Relaxed structures: Fm-3m Pt(100) on Fm-3m TaN(100)

5 cells of Pt(100) on 4 of TaN(100), with [031] along [011]; the film is strained by −0.3% and −0.3% in the plane and +0.5% along its normal. The learned potential PET-MAD placed the film on the substrate, for up to three pairs of terminations. DFT then relaxed up to 6 Å on each side of the interface, with the rest of the substrate held and the rest of the film rigid, and the same atoms of each slab alone.

The interface (N24Pt30Ta24), relaxed in r2SCAN+rVV10:
78
Lattice="6.2063 0 0 0 6.2063 0 0 0 38.4" pbc="T T F"
N 2.826 3.003 7.34
N 5.929 3.003 7.34
N 2.826 6.106 7.34
N 5.929 6.106 7.34
Ta 1.272 1.448 7.701
Ta 4.376 1.448 7.701
Ta 1.272 4.551 7.701
Ta 4.376 4.551 7.701
Ta 2.865 3.025 9.627
Ta 5.969 3.025 9.627
Ta 2.865 6.128 9.627
Ta 5.969 6.128 9.627
N 1.314 1.476 9.878
N 4.418 1.476 9.878
N 1.314 4.58 9.878
N 4.418 4.58 9.878
N 2.802 3.011 11.881
N 5.905 3.011 11.881
N 2.802 6.114 11.881
N 5.905 6.114 11.881
Ta 1.259 1.462 12.092
Ta 4.362 1.462 12.092
Ta 1.259 4.565 12.092
Ta 4.362 4.565 12.092
Ta 5.807 0.031 14.173
N 1.464 1.273 14.166
N 4.183 1.655 14.17
Ta 6.044 2.898 14.166
Ta 2.706 3.135 14.174
N 4.566 4.373 14.163
N 1.077 4.758 14.161
Ta 2.942 5.998 14.182
Ta 4.438 1.438 16.28
Ta 1.208 1.513 16.279
Ta 1.297 4.492 16.277
Ta 4.335 4.611 16.28
N 2.779 6.154 16.43
N 2.86 2.974 16.457
N 5.883 3.054 16.464
N 5.963 6.076 16.451
N 1.199 1.434 18.401
N 4.342 1.491 18.399
N 1.329 4.504 18.401
N 4.412 4.622 18.4
Ta 2.82 6.114 18.819
Ta 2.819 3.007 18.922
Ta 5.923 6.117 18.928
Ta 5.926 3.01 19.124
Pt 5.362 1.151 21.133
Pt 1.576 2.461 21.13
Pt 4.053 3.57 21.126
Pt 0.264 4.879 21.128
Pt 2.811 6.12 21.198
Pt 0.952 0.539 23.196
Pt 3.44 1.773 23.195
Pt 5.916 3.016 23.204
Pt 2.185 4.258 23.194
Pt 4.672 5.49 23.195
Pt 5.299 1.152 25.176
Pt 1.572 2.399 25.176
Pt 4.053 3.632 25.176
Pt 0.326 4.878 25.176
Pt 2.812 6.118 25.157
Pt 0.951 0.533 27.123
Pt 3.433 1.774 27.123
Pt 5.916 3.015 27.123
Pt 2.192 4.256 27.123
Pt 4.675 5.498 27.123
Pt 5.295 1.152 29.092
Pt 1.572 2.393 29.092
Pt 4.054 3.635 29.092
Pt 0.33 4.876 29.092
Pt 2.813 6.117 29.092
Pt 0.949 0.533 31.012
Pt 3.432 1.774 31.012
Pt 5.915 3.015 31.012
Pt 2.191 4.256 31.012
Pt 4.673 5.498 31.012

The strained slab of Fm-3m Pt(100) alone (Pt30), relaxed in r2SCAN+rVV10:
30
Lattice="6.2063 0 0 0 6.2063 0 0 0 23.04" pbc="T T F"
Pt 5.336 1.171 6.668
Pt 1.612 2.412 6.668
Pt 4.095 3.653 6.668
Pt 0.371 4.895 6.669
Pt 2.853 6.136 6.669
Pt 0.991 0.55 8.583
Pt 3.474 1.791 8.582
Pt 5.956 3.033 8.582
Pt 2.233 4.274 8.582
Pt 4.715 5.515 8.582
Pt 5.335 1.171 10.537
Pt 1.612 2.412 10.537
Pt 4.094 3.653 10.537
Pt 0.37 4.895 10.537
Pt 2.853 6.136 10.537
Pt 0.991 0.55 12.502
Pt 3.474 1.791 12.502
Pt 5.956 3.033 12.502
Pt 2.232 4.274 12.502
Pt 4.715 5.515 12.502
Pt 5.336 1.17 14.471
Pt 1.612 2.411 14.471
Pt 4.094 3.652 14.471
Pt 0.371 4.894 14.471
Pt 2.853 6.135 14.471
Pt 0.99 0.55 16.391
Pt 3.472 1.792 16.391
Pt 5.955 3.033 16.391
Pt 2.231 4.274 16.391
Pt 4.713 5.515 16.391
